Relaxed structures: Fm-3m TaC(100) on P21/m MoTe2(001)

9 cells of TaC(100) on 4 of MoTe2(001), with [01-3] along [010]; the film is strained by +2.4% and −3.2% in the plane and +0.3% along its normal. The learned potential PET-MAD placed the film on the substrate, for up to three pairs of terminations. DFT then relaxed up to 6 Å on each side of the interface, with the rest of the substrate held and the rest of the film rigid, and the same atoms of each slab alone.

The interface (54 C, 16 Mo, 54 Ta and 32 Te atoms), relaxed in r2SCAN+rVV10:
156
Lattice="-6.9945 0 0 -3.4973 -12.6615 0 0 0 38.4" pbc="T T F"
Te -6.115 -7.62 6.704
Te -2.618 -7.62 6.704
Te -6.115 -1.29 6.704
Te -2.618 -1.29 6.704
Te -7.867 -10.764 7.275
Te -4.369 -10.764 7.275
Te -7.867 -4.434 7.275
Te -4.369 -4.434 7.275
Mo -7.865 -8.285 8.655
Mo -4.368 -8.285 8.655
Mo -4.368 -1.955 8.655
Mo -0.871 -1.955 8.655
Mo -9.618 -12.329 8.855
Mo -6.121 -12.329 8.855
Mo -6.121 -5.998 8.855
Mo -2.623 -5.998 8.855
Te -9.616 -9.858 10.204
Te -6.119 -9.858 10.204
Te -6.119 -3.527 10.204
Te -2.622 -3.527 10.204
Te -7.869 -6.663 10.804
Te -4.372 -6.663 10.804
Te -4.372 -0.332 10.804
Te -0.874 -0.332 10.804
Te -7.893 -9.218 13.846
Te -4.388 -9.243 13.797
Te -4.422 -2.936 13.798
Te -0.881 -2.93 13.857
Te -6.155 -12.477 14.324
Te -6.119 -6.106 14.32
Te -9.634 -12.393 14.416
Te -2.626 -6.069 14.479
Mo -6.093 -8.56 15.756
Mo -2.703 -8.591 15.79
Mo -2.702 -2.287 15.752
Mo -6.109 -2.207 15.778
Mo -7.744 -10.887 15.943
Mo -4.525 -10.907 15.918
Mo -7.682 -4.562 15.978
Mo -4.521 -4.561 15.954
Te -7.851 -7.038 17.328
Te -0.945 -0.739 17.344
Te -4.317 -0.634 17.345
Te -4.408 -7.009 17.406
Te -9.658 -10.387 17.765
Te -2.625 -4.004 17.763
Te -6.113 -10.144 17.869
Te -6.056 -3.748 17.924
C -5.294 -11.937 20.581
C -8.015 -10.533 20.604
C -3.739 -9.111 20.593
C -6.466 -7.717 20.587
C -2.187 -6.31 20.578
C -4.911 -4.918 20.605
C -7.643 -3.501 20.612
C -3.357 -2.09 20.575
C -6.077 -0.685 20.556
Ta -3.129 -11.2 20.699
Ta -5.897 -9.839 20.708
Ta -8.591 -8.394 20.733
Ta -4.331 -7.015 20.666
Ta -7.058 -5.633 20.746
Ta -2.758 -4.185 20.69
Ta -5.519 -2.824 20.712
Ta -1.197 -1.344 20.668
Ta -3.963 -0.028 20.682
C -7.435 -12.646 22.802
Ta -5.298 -11.932 22.844
C -3.161 -11.234 22.82
C -5.883 -9.83 22.845
C -8.601 -8.416 22.816
C -4.328 -7.013 22.81
C -7.051 -5.609 22.822
C -2.771 -4.196 22.836
C -5.497 -2.792 22.83
Ta -3.364 -2.099 22.845
C -1.222 -1.381 22.799
Ta -6.075 -0.682 22.848
Ta -8.015 -10.536 22.856
Ta -3.758 -9.125 22.853
Ta -6.444 -7.725 22.863
Ta -2.213 -6.302 22.861
Ta -4.9 -4.901 22.855
Ta -7.636 -3.485 22.858
Ta -7.442 -12.64 25.026
Ta -3.162 -11.231 25.027
Ta -5.883 -9.828 25.038
Ta -8.603 -8.421 25.028
Ta -4.33 -7.013 25.035
Ta -7.049 -5.602 25.029
Ta -2.776 -4.197 25.037
Ta -5.494 -2.793 25.029
Ta -1.217 -1.384 25.028
C -5.3 -11.939 25.087
C -8.02 -10.531 25.092
C -3.745 -9.121 25.092
C -6.468 -7.715 25.093
C -2.191 -6.309 25.092
C -4.912 -4.903 25.093
C -7.633 -3.494 25.093
C -3.356 -2.086 25.087
C -6.079 -0.681 25.086
C -7.438 -12.639 27.301
Ta -5.301 -11.936 27.301
C -3.164 -11.232 27.301
Ta -8.021 -10.529 27.301
C -5.884 -9.825 27.301
Ta -3.746 -9.122 27.301
C -8.604 -8.418 27.301
Ta -6.466 -7.715 27.301
C -4.329 -7.012 27.301
Ta -2.192 -6.308 27.301
C -7.049 -5.605 27.301
Ta -4.912 -4.901 27.301
C -2.775 -4.198 27.301
Ta -7.632 -3.495 27.301
C -5.495 -2.791 27.301
Ta -3.358 -2.088 27.301
C -1.221 -1.384 27.301
Ta -6.078 -0.681 27.301
Ta -7.437 -12.639 29.475
Ta -3.162 -11.232 29.475
Ta -5.882 -9.826 29.475
Ta -8.602 -8.419 29.475
Ta -4.328 -7.012 29.475
Ta -7.048 -5.605 29.475
Ta -2.773 -4.198 29.475
Ta -5.494 -2.792 29.475
Ta -1.219 -1.385 29.475
C -5.299 -11.937 29.551
C -8.02 -10.53 29.551
C -3.745 -9.123 29.551
C -6.465 -7.716 29.551
C -2.191 -6.309 29.551
C -4.911 -4.903 29.551
C -7.631 -3.496 29.551
C -3.357 -2.089 29.551
C -6.077 -0.682 29.551
Ta -5.297 -11.935 31.612
Ta -8.017 -10.528 31.612
Ta -3.743 -9.121 31.612
Ta -6.463 -7.714 31.612
Ta -2.188 -6.308 31.612
Ta -4.908 -4.901 31.612
Ta -7.628 -3.494 31.612
Ta -3.354 -2.087 31.612
Ta -6.074 -0.68 31.612
C -7.435 -12.64 31.837
C -3.16 -11.233 31.837
C -5.88 -9.826 31.837
C -8.6 -8.419 31.837
C -4.326 -7.013 31.837
C -7.046 -5.606 31.837
C -2.772 -4.199 31.837
C -5.492 -2.792 31.837
C -1.217 -1.385 31.837

The strained slab of Fm-3m TaC(100) alone (54 C and 54 Ta atoms), relaxed in r2SCAN+rVV10:
108
Lattice="-6.9945 0 0 -3.4973 -12.6615 0 0 0 25.6" pbc="T T F"
C -5.538 -11.78 7.152
C -8.258 -10.373 7.152
C -3.984 -8.966 7.152
C -6.704 -7.559 7.152
C -2.43 -6.152 7.152
C -5.15 -4.745 7.152
C -7.87 -3.338 7.152
C -3.595 -1.932 7.152
C -6.316 -0.525 7.152
Ta -7.676 -12.483 7.358
Ta -3.401 -11.076 7.358
Ta -6.121 -9.669 7.358
Ta -8.841 -8.262 7.358
Ta -4.567 -6.856 7.358
Ta -7.287 -5.449 7.358
Ta -3.013 -4.042 7.358
Ta -5.733 -2.635 7.358
Ta -1.458 -1.228 7.358
C -7.676 -12.483 9.43
C -3.401 -11.076 9.43
C -6.122 -9.669 9.43
C -8.842 -8.262 9.43
C -4.567 -6.856 9.43
C -7.287 -5.449 9.43
C -3.013 -4.042 9.43
C -5.733 -2.635 9.43
C -1.458 -1.228 9.43
Ta -5.538 -11.78 9.487
Ta -8.259 -10.373 9.487
Ta -3.984 -8.966 9.487
Ta -6.704 -7.559 9.487
Ta -2.43 -6.152 9.487
Ta -5.15 -4.745 9.487
Ta -7.87 -3.338 9.487
Ta -3.596 -1.932 9.487
Ta -6.316 -0.525 9.487
Ta -7.673 -12.48 11.645
Ta -3.399 -11.074 11.645
Ta -6.119 -9.667 11.645
Ta -8.839 -8.26 11.645
Ta -4.564 -6.853 11.645
Ta -7.285 -5.446 11.645
Ta -3.01 -4.039 11.645
Ta -5.73 -2.633 11.645
Ta -1.456 -1.226 11.645
C -5.536 -11.777 11.702
C -8.256 -10.37 11.702
C -3.982 -8.963 11.702
C -6.702 -7.557 11.702
C -2.427 -6.15 11.702
C -5.147 -4.743 11.702
C -7.867 -3.336 11.702
C -3.593 -1.929 11.702
C -6.313 -0.522 11.702
C -7.676 -12.483 13.911
Ta -5.538 -11.779 13.911
C -3.401 -11.076 13.911
Ta -8.258 -10.373 13.911
C -6.121 -9.669 13.911
Ta -3.984 -8.966 13.911
C -8.841 -8.262 13.911
Ta -6.704 -7.559 13.911
C -4.567 -6.856 13.911
Ta -2.43 -6.152 13.911
C -7.287 -5.449 13.911
Ta -5.15 -4.745 13.911
C -3.013 -4.042 13.911
Ta -7.87 -3.338 13.911
C -5.733 -2.635 13.911
Ta -3.595 -1.932 13.911
C -1.458 -1.228 13.911
Ta -6.316 -0.525 13.911
Ta -7.674 -12.483 16.085
Ta -3.4 -11.076 16.085
Ta -6.12 -9.669 16.085
Ta -8.84 -8.263 16.085
Ta -4.565 -6.856 16.085
Ta -7.285 -5.449 16.085
Ta -3.011 -4.042 16.085
Ta -5.731 -2.635 16.085
Ta -1.457 -1.228 16.085
C -5.537 -11.781 16.161
C -8.257 -10.374 16.161
C -3.983 -8.967 16.161
C -6.703 -7.56 16.161
C -2.428 -6.153 16.161
C -5.149 -4.747 16.161
C -7.869 -3.34 16.161
C -3.594 -1.933 16.161
C -6.314 -0.526 16.161
Ta -5.535 -11.779 18.222
Ta -8.255 -10.372 18.222
Ta -3.98 -8.965 18.222
Ta -6.7 -7.558 18.222
Ta -2.426 -6.151 18.222
Ta -5.146 -4.745 18.222
Ta -7.866 -3.338 18.222
Ta -3.592 -1.931 18.222
Ta -6.312 -0.524 18.222
C -7.672 -12.484 18.447
C -3.398 -11.077 18.447
C -6.118 -9.67 18.447
C -8.838 -8.263 18.447
C -4.564 -6.857 18.447
C -7.284 -5.45 18.447
C -3.009 -4.043 18.447
C -5.729 -2.636 18.447
C -1.455 -1.229 18.447

The interface (54 C, 16 Mo, 54 Ta and 32 Te atoms), relaxed in r2SCAN+rVV10:
156
Lattice="-6.9945 0 0 -3.4973 -12.6615 0 0 0 38.4" pbc="T T F"
Te -7.869 -9.033 6.702
Te -4.371 -9.033 6.702
Te -4.371 -2.703 6.702
Te -0.874 -2.703 6.702
Te -9.618 -12.221 7.274
Te -6.12 -12.221 7.274
Te -6.12 -5.89 7.274
Te -2.623 -5.89 7.274
Mo -6.119 -8.364 8.65
Mo -2.622 -8.364 8.65
Mo -6.119 -2.034 8.65
Mo -2.622 -2.034 8.65
Mo -7.871 -10.652 8.853
Mo -4.374 -10.652 8.853
Mo -7.871 -4.321 8.853
Mo -4.374 -4.321 8.853
Te -7.876 -6.799 10.2
Te -4.378 -6.799 10.2
Te -4.378 -0.468 10.2
Te -0.881 -0.468 10.2
Te -9.618 -9.989 10.803
Te -6.12 -9.989 10.803
Te -6.12 -3.659 10.803
Te -2.623 -3.659 10.803
Te -6.103 -7.405 13.798
Te -2.597 -7.43 13.849
Te -2.572 -1.049 13.799
Te -6.112 -1.056 13.86
Te -4.372 -10.54 14.322
Te -4.336 -4.17 14.328
Te -7.853 -4.252 14.416
Te -7.864 -10.578 14.48
Mo -7.784 -8.056 15.793
Mo -4.399 -8.086 15.759
Mo -0.887 -1.778 15.78
Mo -4.29 -1.699 15.756
Mo -2.744 -5.76 15.945
Mo -5.972 -5.74 15.92
Mo -9.804 -12.085 15.98
Mo -5.971 -12.086 15.956
Te -9.636 -9.61 17.33
Te -2.677 -3.351 17.349
Te -6.051 -3.246 17.345
Te -6.082 -9.637 17.409
Te -7.866 -12.641 17.766
Te -7.829 -6.262 17.771
Te -4.379 -6.499 17.87
Te -0.938 -0.238 17.926
C -5.575 -11.719 20.608
C -8.298 -10.327 20.581
C -4.019 -8.92 20.59
C -6.746 -7.526 20.598
C -2.471 -6.104 20.608
C -5.192 -4.7 20.585
C -0.911 -3.291 20.559
C -3.631 -1.886 20.579
C -6.34 -0.475 20.616
Ta -7.729 -12.453 20.693
Ta -3.427 -11.003 20.749
Ta -6.155 -9.623 20.669
Ta -8.888 -8.242 20.737
Ta -4.589 -6.798 20.712
Ta -7.356 -5.437 20.704
Ta -3.025 -3.948 20.685
Ta -5.791 -2.632 20.673
Ta -1.469 -1.151 20.715
C -7.715 -12.441 22.839
C -3.434 -11.028 22.826
C -6.158 -9.624 22.813
C -8.878 -8.221 22.82
C -4.602 -6.807 22.848
C -7.325 -5.403 22.823
Ta -5.187 -4.705 22.848
C -3.051 -3.992 22.806
C -5.766 -2.595 22.802
Ta -3.624 -1.877 22.848
C -1.491 -1.183 22.834
Ta -5.586 -11.736 22.859
Ta -8.272 -10.335 22.865
Ta -4.041 -8.912 22.867
Ta -6.727 -7.513 22.857
Ta -2.471 -6.101 22.86
Ta -0.913 -3.294 22.851
Ta -6.348 -0.491 22.861
Ta -7.708 -12.44 25.041
Ta -3.436 -11.034 25.032
Ta -6.156 -9.624 25.038
Ta -8.878 -8.216 25.031
Ta -4.603 -6.809 25.041
Ta -7.322 -5.406 25.031
Ta -3.043 -3.997 25.029
Ta -5.772 -2.591 25.032
Ta -1.495 -1.183 25.032
C -5.573 -11.734 25.096
C -8.295 -10.328 25.095
C -4.018 -8.922 25.096
C -6.741 -7.516 25.095
C -2.466 -6.106 25.095
C -5.185 -4.698 25.09
C -0.91 -3.295 25.09
C -3.633 -1.89 25.091
C -6.35 -0.482 25.096
C -7.711 -12.439 27.304
Ta -5.573 -11.736 27.304
C -3.436 -11.033 27.304
Ta -8.293 -10.329 27.304
C -6.156 -9.626 27.304
Ta -4.019 -8.922 27.304
C -8.876 -8.219 27.304
Ta -6.739 -7.515 27.304
C -4.602 -6.812 27.304
Ta -2.465 -6.109 27.304
C -7.322 -5.405 27.304
Ta -5.185 -4.702 27.304
C -3.048 -3.998 27.304
Ta -0.91 -3.295 27.304
C -5.768 -2.591 27.304
Ta -3.631 -1.888 27.304
C -1.493 -1.185 27.304
Ta -6.351 -0.481 27.304
Ta -7.709 -12.44 29.479
Ta -3.435 -11.033 29.479
Ta -6.155 -9.626 29.479
Ta -8.875 -8.219 29.479
Ta -4.601 -6.812 29.479
Ta -7.321 -5.405 29.479
Ta -3.046 -3.999 29.479
Ta -5.766 -2.592 29.479
Ta -1.492 -1.185 29.479
C -5.572 -11.737 29.554
C -8.292 -10.33 29.554
C -4.018 -8.924 29.554
C -6.738 -7.517 29.554
C -2.463 -6.11 29.554
C -5.184 -4.703 29.554
C -7.904 -3.296 29.554
C -3.629 -1.889 29.554
C -6.349 -0.482 29.554
Ta -5.57 -11.735 31.615
Ta -8.29 -10.328 31.615
Ta -4.015 -8.922 31.615
Ta -6.735 -7.515 31.615
Ta -2.461 -6.108 31.615
Ta -5.181 -4.701 31.615
Ta -7.901 -3.294 31.615
Ta -3.627 -1.887 31.615
Ta -6.347 -0.481 31.615
C -7.707 -12.44 31.841
C -3.433 -11.034 31.841
C -6.153 -9.627 31.841
C -8.873 -8.22 31.841
C -4.599 -6.813 31.841
C -7.319 -5.406 31.841
C -3.044 -3.999 31.841
C -5.764 -2.592 31.841
C -1.49 -1.186 31.841
